Relaxed surfaces of RhRu3 (P-3m1)

Miller indices refer to the conventional cell with roughly a = 5.4 Å, c = 15.0 Å. A slab's termination, or an adsorbate's site, needn't be the most stable one. Unless it was free, the lattice is the bulk crystal's, which may come from another functional.

A (0001) slab (7 Rh and 21 Ru atoms), relaxed in RPBE:
28
Lattice="5.4621 0 0 -2.731 4.7303 0 0 0 27.4128" pbc="T T F"
Rh 0 1.578 7.232
Rh -1.364 3.941 7.232
Rh 1.364 3.941 7.232
Ru 2.731 1.577 7.334
Ru 0 0 9.387
Ru -1.339 2.381 9.395
Ru 1.339 2.381 9.395
Ru 0 4.7 9.395
Ru 0 1.57 11.496
Ru 2.731 1.577 11.493
Ru -1.371 3.945 11.496
Ru 1.371 3.945 11.496
Rh 0 0 13.706
Ru 2.731 0 13.706
Ru -1.366 2.365 13.706
Ru 1.366 2.365 13.706
Ru 1.36 0.785 15.916
Ru 4.102 0.785 15.916
Ru 0 3.154 15.92
Ru 2.731 3.16 15.916
Ru 0 0 18.025
Ru 2.731 0.031 18.018
Ru 1.392 2.35 18.018
Ru 4.07 2.35 18.018
Ru 0 3.154 20.078
Rh 1.367 0.789 20.181
Rh 4.095 0.789 20.181
Rh 2.731 3.152 20.181

A (0001) slab with F added as an adsorbate (1 F, 21 Rh and 63 Ru atoms), relaxed in RPBE with the first 48 atoms held:
85
Lattice="0 9.4606 0 -8.1931 4.7303 0 0 0 27.4128" pbc="T T F"
Rh 0 1.578 5.982
Rh -6.826 3.941 5.982
Rh -4.098 3.941 5.982
Rh -1.364 3.941 5.982
Rh -2.731 6.308 5.982
Rh -6.829 8.672 5.982
Rh -4.095 8.672 5.982
Rh -1.367 8.672 5.982
Rh -5.462 11.039 5.982
Ru -2.731 1.577 6.084
Ru -5.462 6.307 6.084
Ru 0 6.307 6.084
Ru 0 0 8.137
Ru -4.123 2.381 8.145
Ru -1.339 2.381 8.145
Ru -5.462 4.7 8.145
Ru -2.731 4.73 8.137
Ru 0 4.7 8.145
Ru -6.854 7.111 8.145
Ru -4.07 7.111 8.145
Ru -1.392 7.111 8.145
Ru -2.731 9.43 8.145
Ru -5.462 9.461 8.137
Ru -6.801 11.841 8.145
Ru -2.731 1.577 10.243
Ru 0 1.57 10.246
Ru -6.833 3.945 10.246
Ru -4.091 3.945 10.246
Ru -1.371 3.945 10.246
Ru -5.462 6.307 10.243
Ru -2.731 6.301 10.246
Ru 0 6.307 10.243
Ru -6.822 8.675 10.246
Ru -4.102 8.675 10.246
Ru -1.36 8.675 10.246
Ru -5.462 11.031 10.246
Rh 0 0 12.456
Ru -4.097 2.365 12.456
Ru -1.366 2.365 12.456
Ru -5.462 4.73 12.456
Rh -2.731 4.73 12.456
Ru 0 4.73 12.456
Ru -6.828 7.095 12.456
Ru -4.097 7.095 12.456
Ru -1.366 7.095 12.456
Rh -5.462 9.461 12.456
Ru -2.731 9.461 12.456
Ru -6.828 11.826 12.456
Ru -1.358 0.784 14.664
Ru -5.462 3.154 14.664
Ru -2.736 3.159 14.669
Ru 0 3.154 14.665
Ru -6.83 5.512 14.669
Ru -4.094 5.512 14.669
Ru -1.373 5.515 14.664
Ru -5.462 7.892 14.664
Ru -2.731 7.884 14.665
Ru -6.82 10.25 14.669
Ru -4.104 10.25 14.669
Ru -8.188 12.62 14.669
Ru 0 0 16.774
Ru -1.392 2.35 16.771
Ru -4.079 2.355 16.777
Ru -2.731 4.73 16.774
Ru -5.462 4.751 16.777
Ru 0 4.76 16.771
Ru -6.801 7.081 16.771
Ru -4.123 7.081 16.771
Ru -1.34 7.08 16.771
Ru -5.462 9.461 16.774
Ru -2.731 9.491 16.771
Ru -6.846 11.815 16.777
Ru 0 3.154 18.823
Ru -2.731 7.884 18.823
Rh -1.364 0.788 18.923
Rh -2.697 3.149 18.914
Ru -5.462 3.154 18.854
Rh -1.367 5.518 18.923
Rh -6.841 5.551 18.914
Rh -4.084 5.551 18.914
Rh -5.462 7.886 18.923
Rh -0.034 7.879 18.914
Rh -6.849 10.222 18.914
Rh -4.076 10.222 18.914
F -5.462 3.154 20.806

A (0001) slab with F added as an adsorbate (1 F, 21 Rh and 63 Ru atoms), relaxed in RPBE with the first 48 atoms held:
85
Lattice="0 9.4606 0 -8.1931 4.7303 0 0 0 27.4128" pbc="T T F"
Rh 0 1.578 5.982
Rh -6.826 3.941 5.982
Rh -4.098 3.941 5.982
Rh -1.364 3.941 5.982
Rh -2.731 6.308 5.982
Rh -6.829 8.672 5.982
Rh -4.095 8.672 5.982
Rh -1.367 8.672 5.982
Rh -5.462 11.039 5.982
Ru -2.731 1.577 6.084
Ru -5.462 6.307 6.084
Ru 0 6.307 6.084
Ru 0 0 8.137
Ru -4.123 2.381 8.145
Ru -1.339 2.381 8.145
Ru -5.462 4.7 8.145
Ru -2.731 4.73 8.137
Ru 0 4.7 8.145
Ru -6.854 7.111 8.145
Ru -4.07 7.111 8.145
Ru -1.392 7.111 8.145
Ru -2.731 9.43 8.145
Ru -5.462 9.461 8.137
Ru -6.801 11.841 8.145
Ru -2.731 1.577 10.243
Ru 0 1.57 10.246
Ru -6.833 3.945 10.246
Ru -4.091 3.945 10.246
Ru -1.371 3.945 10.246
Ru -5.462 6.307 10.243
Ru -2.731 6.301 10.246
Ru 0 6.307 10.243
Ru -6.822 8.675 10.246
Ru -4.102 8.675 10.246
Ru -1.36 8.675 10.246
Ru -5.462 11.031 10.246
Rh 0 0 12.456
Ru -4.097 2.365 12.456
Ru -1.366 2.365 12.456
Ru -5.462 4.73 12.456
Rh -2.731 4.73 12.456
Ru 0 4.73 12.456
Ru -6.828 7.095 12.456
Ru -4.097 7.095 12.456
Ru -1.366 7.095 12.456
Rh -5.462 9.461 12.456
Ru -2.731 9.461 12.456
Ru -6.828 11.826 12.456
Ru -1.359 0.785 14.664
Ru -5.46 3.159 14.667
Ru -2.732 3.164 14.664
Ru -6.828 5.514 14.664
Ru -4.093 5.516 14.67
Ru -1.376 5.514 14.664
Ru -8.192 7.883 14.661
Ru -5.459 7.886 14.664
Ru -2.735 7.88 14.667
Ru -0.002 7.891 14.661
Ru -6.821 10.245 14.664
Ru -4.104 10.247 14.661
Ru -4.07 2.349 16.765
Ru -1.393 2.355 16.769
Ru -8.186 4.729 16.776
Ru -2.728 4.729 16.781
Ru -5.467 4.757 16.782
Ru -0.005 4.759 16.769
Ru -6.803 7.081 16.766
Ru -4.122 7.086 16.782
Ru -1.338 7.08 16.765
Ru -5.457 9.455 16.776
Ru -2.736 9.486 16.771
Ru -6.852 11.817 16.771
Ru -8.19 7.882 18.815
Ru -2.719 7.909 18.814
Ru -5.478 12.591 18.814
Rh -2.711 3.132 18.915
Rh -6.847 5.514 18.914
Rh -4.091 5.516 18.941
Rh -1.337 5.512 18.915
Rh -5.468 7.903 18.914
Rh -1.366 10.244 18.919
Rh -6.823 10.252 18.919
Rh -4.093 10.25 18.923
Rh -8.192 12.61 18.923
F -3.985 5.454 20.919
